Relaxed structures from a DFT study of the gas-phase protolysis Ru(EtCp)(dmpd) + N2H4 → Ru(NH2NH)(EtCp) + Hdmpd; Hdmpd: 2,4-dimethyl-1,3-pentadiene, dmpd: 2,4-dimethylpentadienyl

They can include metastable forms and fragments. Learned potentials proposed many of the starting structures.

The products' complex (14 C, 24 H, 2 N and 1 Ru atoms, singlet), relaxed in ωB97X-D3(BJ):
41
pbc="F F F"
Ru 0.325 -0.439 -0.008
C 1.409 3.31 0.967
H 2.326 3.894 1.098
H 0.577 3.799 0.46
C 1.318 2.067 1.475
C 2.486 1.47 2.229
H 2.171 1.167 3.242
H 2.841 0.558 1.723
H 3.321 2.179 2.326
C 0.134 1.168 1.394
H -0.059 0.709 2.372
C -0.989 1.209 0.509
C -1.191 2.272 -0.553
H -0.276 2.563 -1.076
H -1.644 3.174 -0.1
C -2.328 0.764 1.079
H -2.216 0.023 1.884
H -2.972 0.329 0.297
H -2.867 1.634 1.501
C -1.906 -1.998 -2.571
H -2.785 -2.204 -1.94
H -2.178 -2.247 -3.608
H -1.695 -0.919 -2.508
C -0.695 -2.812 -2.116
H -0.928 -3.891 -2.165
H 0.148 -2.658 -2.81
C -0.232 -2.492 -0.719
C 1.127 -2.471 -0.271
H 1.992 -2.724 -0.886
C 1.147 -2.113 1.123
H 2.02 -2.074 1.773
C -0.211 -1.899 1.514
H -0.551 -1.631 2.514
C -1.06 -2.137 0.384
H -2.145 -2.064 0.373
N 1.703 0.635 -1.054
H 1.845 1.61 -0.798
H 2.561 0.194 -1.362
N 0.559 0.447 -1.86
H -1.883 1.899 -1.323
H 0.802 -0.299 -2.511
